Relaxed surfaces of ReIr3 (P63/mmc)

Miller indices refer to the conventional cell with roughly a = 5.5 Å, c = 4.4 Å. A slab's termination, or an adsorbate's site, needn't be the most stable one. Unless it was free, the lattice is the bulk crystal's, which may come from another functional.

A (0001) slab (12 Ir and 4 Re atoms), relaxed in RPBE:
16
Lattice="5.5479 0 0 -2.7739 4.8046 0 0 0 21.137" pbc="T T F"
Ir 1.435 0.828 7.302
Ir 4.113 0.828 7.302
Ir 2.774 3.148 7.302
Re 0 3.203 7.328
Re 2.774 1.602 9.431
Ir 0 1.597 9.474
Ir -1.391 4.006 9.474
Ir 1.391 4.006 9.474
Ir 1.383 0.798 11.663
Ir 4.165 0.798 11.663
Re 0 3.203 11.706
Ir 2.774 3.208 11.663
Re 2.774 1.602 13.809
Ir 0 1.657 13.835
Ir -1.339 3.976 13.835
Ir 1.339 3.976 13.835

A (0001) slab with O added as an adsorbate (36 Ir, 1 O and 12 Re atoms), relaxed in RPBE with the first 24 atoms held:
49
Lattice="0 9.6092 0 -8.3218 4.8046 0 0 0 21.137" pbc="T T F"
Ir -1.435 0.828 6.052
Ir -2.774 3.148 6.052
Re -5.548 3.203 6.078
Re 0 3.203 6.078
Ir -6.887 5.633 6.052
Ir -4.209 5.633 6.052
Ir -1.339 5.633 6.052
Ir -5.548 7.952 6.052
Re -2.774 8.008 6.078
Ir 0 7.952 6.052
Ir -6.983 10.438 6.052
Ir -4.113 10.438 6.052
Re -2.774 1.602 8.181
Ir 0 1.597 8.224
Ir -6.939 4.006 8.224
Ir -4.157 4.006 8.224
Ir -1.391 4.006 8.224
Re -5.548 6.406 8.181
Ir -2.774 6.401 8.224
Re 0 6.406 8.181
Ir -6.931 8.811 8.224
Ir -4.165 8.811 8.224
Ir -1.383 8.811 8.224
Ir -5.548 11.206 8.224
Ir -1.388 0.801 10.39
Ir -2.774 3.202 10.39
Ir -6.947 5.608 10.416
Ir -4.157 5.593 10.416
Ir -1.391 5.593 10.416
Ir -5.54 8.017 10.416
Ir -0.008 8.017 10.416
Ir -6.922 10.412 10.416
Ir -4.16 10.411 10.39
Re -5.527 3.191 10.456
Re -0.021 3.191 10.456
Re -2.774 8.032 10.456
Ir -0.001 1.657 12.583
Ir -6.88 3.972 12.565
Ir -4.209 3.975 12.583
Ir -1.339 3.975 12.583
Re -5.548 6.406 12.551
Re 0 6.406 12.551
Ir -2.774 6.469 12.565
Ir -6.99 8.777 12.565
Ir -4.112 8.781 12.583
Ir -1.435 8.781 12.583
Ir -5.547 11.266 12.583
Re -2.774 1.602 13.157
O -2.774 1.602 14.843

A (0001) slab with O added as an adsorbate (36 Ir, 1 O and 12 Re atoms), relaxed in RPBE with the first 24 atoms held:
49
Lattice="0 9.6092 0 -8.3218 4.8046 0 0 0 21.137" pbc="T T F"
Ir -1.435 0.828 6.052
Ir -2.774 3.148 6.052
Re -5.548 3.203 6.078
Re 0 3.203 6.078
Ir -6.887 5.633 6.052
Ir -4.209 5.633 6.052
Ir -1.339 5.633 6.052
Ir -5.548 7.952 6.052
Re -2.774 8.008 6.078
Ir 0 7.952 6.052
Ir -6.983 10.438 6.052
Ir -4.113 10.438 6.052
Re -2.774 1.602 8.181
Ir 0 1.597 8.224
Ir -6.939 4.006 8.224
Ir -4.157 4.006 8.224
Ir -1.391 4.006 8.224
Re -5.548 6.406 8.181
Ir -2.774 6.401 8.224
Re 0 6.406 8.181
Ir -6.931 8.811 8.224
Ir -4.165 8.811 8.224
Ir -1.383 8.811 8.224
Ir -5.548 11.206 8.224
Ir -1.411 0.815 10.407
Re -5.534 3.195 10.448
Ir -2.776 3.198 10.415
Ir -6.956 5.61 10.423
Ir -4.157 5.598 10.42
Ir -1.394 5.601 10.399
Ir -5.548 8.017 10.399
Ir -0.015 8.023 10.423
Ir -6.926 10.41 10.42
Ir -4.158 10.414 10.415
Re -8.32 7.991 10.474
Re -2.759 8.014 10.474
Re -2.858 1.65 12.634
Ir -6.855 3.958 12.571
Ir -4.185 3.97 12.591
Ir -1.326 4.026 12.575
Re -5.57 6.414 12.557
Ir -2.772 6.439 12.582
Re -0.018 6.421 12.557
Ir -8.215 6.453 12.649
Ir -4.15 8.745 12.575
Ir -1.374 8.692 12.649
Ir -6.962 8.79 12.582
Ir -5.531 11.249 12.591
O -1.546 0.893 13.833

A (0001) slab (36 Ir and 12 Re atoms), relaxed in RPBE with the first 24 atoms held:
48
Lattice="0 9.6092 0 -8.3218 4.8046 0 0 0 21.137" pbc="T T F"
Ir -1.435 0.828 6.052
Ir -2.774 3.148 6.052
Re -5.548 3.203 6.078
Re 0 3.203 6.078
Ir -6.887 5.633 6.052
Ir -4.209 5.633 6.052
Ir -1.339 5.633 6.052
Ir -5.548 7.952 6.052
Re -2.774 8.008 6.078
Ir 0 7.952 6.052
Ir -6.983 10.438 6.052
Ir -4.113 10.438 6.052
Re -2.774 1.602 8.181
Ir 0 1.597 8.224
Ir -6.939 4.006 8.224
Ir -4.157 4.006 8.224
Ir -1.391 4.006 8.224
Re -5.548 6.406 8.181
Ir -2.774 6.401 8.224
Re 0 6.406 8.181
Ir -6.931 8.811 8.224
Ir -4.165 8.811 8.224
Ir -1.383 8.811 8.224
Ir -5.548 11.206 8.224
Ir -1.387 0.801 10.418
Ir -2.774 3.203 10.418
Ir -6.936 5.605 10.418
Ir -4.16 5.605 10.418
Ir -1.388 5.605 10.418
Ir -5.548 8.009 10.418
Ir 0 8.009 10.418
Ir -6.934 10.409 10.418
Ir -4.161 10.41 10.418
Re -5.548 3.203 10.464
Re 0.001 3.203 10.464
Re -2.774 8.007 10.464
Re -2.774 1.602 12.572
Ir 0.001 1.658 12.588
Ir -6.887 3.976 12.588
Ir -4.21 3.976 12.588
Ir -1.338 3.976 12.588
Re -5.548 6.406 12.571
Re 0 6.406 12.571
Ir -2.774 6.461 12.588
Ir -6.983 8.781 12.588
Ir -4.112 8.78 12.588
Ir -1.435 8.78 12.588
Ir -5.549 11.267 12.588

A (0001) slab with CO added as an adsorbate (1 C, 36 Ir, 1 O and 12 Re atoms), relaxed in RPBE with the first 24 atoms held:
50
Lattice="0 9.6092 0 -8.3218 4.8046 0 0 0 21.137" pbc="T T F"
Ir -1.435 0.828 6.052
Ir -2.774 3.148 6.052
Re -5.548 3.203 6.078
Re 0 3.203 6.078
Ir -6.887 5.633 6.052
Ir -4.209 5.633 6.052
Ir -1.339 5.633 6.052
Ir -5.548 7.952 6.052
Re -2.774 8.008 6.078
Ir 0 7.952 6.052
Ir -6.983 10.438 6.052
Ir -4.113 10.438 6.052
Re -2.774 1.602 8.181
Ir 0 1.597 8.224
Ir -6.939 4.006 8.224
Ir -4.157 4.006 8.224
Ir -1.391 4.006 8.224
Re -5.548 6.406 8.181
Ir -2.774 6.401 8.224
Re 0 6.406 8.181
Ir -6.931 8.811 8.224
Ir -4.165 8.811 8.224
Ir -1.383 8.811 8.224
Ir -5.548 11.206 8.224
Ir -1.372 0.799 10.422
Ir -2.78 3.217 10.422
Ir -6.944 5.6 10.4
Ir -4.152 5.6 10.4
Ir -1.402 5.603 10.422
Ir -5.548 8.018 10.399
Ir -6.925 10.398 10.422
Ir -4.17 10.398 10.422
Ir -8.316 12.826 10.422
Re -5.548 3.214 10.459
Re -8.312 8.002 10.459
Re -2.784 8.002 10.459
Re -2.774 1.601 12.556
Ir -0.023 1.656 12.58
Ir -4.197 3.957 12.58
Ir -1.346 3.98 12.58
Re 0 6.406 12.556
Ir -2.75 6.461 12.58
Ir -6.994 8.801 12.58
Ir -4.102 8.801 12.58
Ir -1.428 8.785 12.58
Ir -5.547 11.258 12.58
Ir -6.899 13.565 12.58
Re -5.548 6.406 12.719
C -5.548 6.399 14.676
O -5.548 6.396 15.838

A (0001) slab with CO added as an adsorbate (1 C, 36 Ir, 1 O and 12 Re atoms), relaxed in RPBE with the first 24 atoms held:
50
Lattice="0 9.6092 0 -8.3218 4.8046 0 0 0 21.137" pbc="T T F"
Ir -1.435 0.828 6.052
Ir -2.774 3.148 6.052
Re -5.548 3.203 6.078
Re 0 3.203 6.078
Ir -6.887 5.633 6.052
Ir -4.209 5.633 6.052
Ir -1.339 5.633 6.052
Ir -5.548 7.952 6.052
Re -2.774 8.008 6.078
Ir 0 7.952 6.052
Ir -6.983 10.438 6.052
Ir -4.113 10.438 6.052
Re -2.774 1.602 8.181
Ir 0 1.597 8.224
Ir -6.939 4.006 8.224
Ir -4.157 4.006 8.224
Ir -1.391 4.006 8.224
Re -5.548 6.406 8.181
Ir -2.774 6.401 8.224
Re 0 6.406 8.181
Ir -6.931 8.811 8.224
Ir -4.165 8.811 8.224
Ir -1.383 8.811 8.224
Ir -5.548 11.206 8.224
Ir -1.383 0.798 10.413
Re -5.551 3.205 10.446
Ir -2.775 3.214 10.418
Ir -6.915 5.589 10.439
Ir -4.163 5.604 10.414
Ir -1.374 5.614 10.416
Ir -5.549 7.992 10.416
Ir -6.935 10.412 10.414
Ir -4.171 10.405 10.417
Ir -8.298 12.803 10.438
Re -8.321 8.002 10.459
Re -2.769 8.009 10.459
Re -2.769 1.598 12.56
Ir -0.016 1.674 12.584
Ir -4.188 3.971 12.575
Ir -1.346 3.98 12.582
Re -5.529 6.447 12.57
Re -0.027 6.369 12.57
Ir -2.778 6.466 12.586
Ir -6.989 8.783 12.586
Ir -4.121 8.784 12.582
Ir -1.459 8.788 12.584
Ir -5.531 11.25 12.575
Ir -6.95 13.621 12.798
C -6.882 13.579 14.66
O -6.836 13.549 15.819
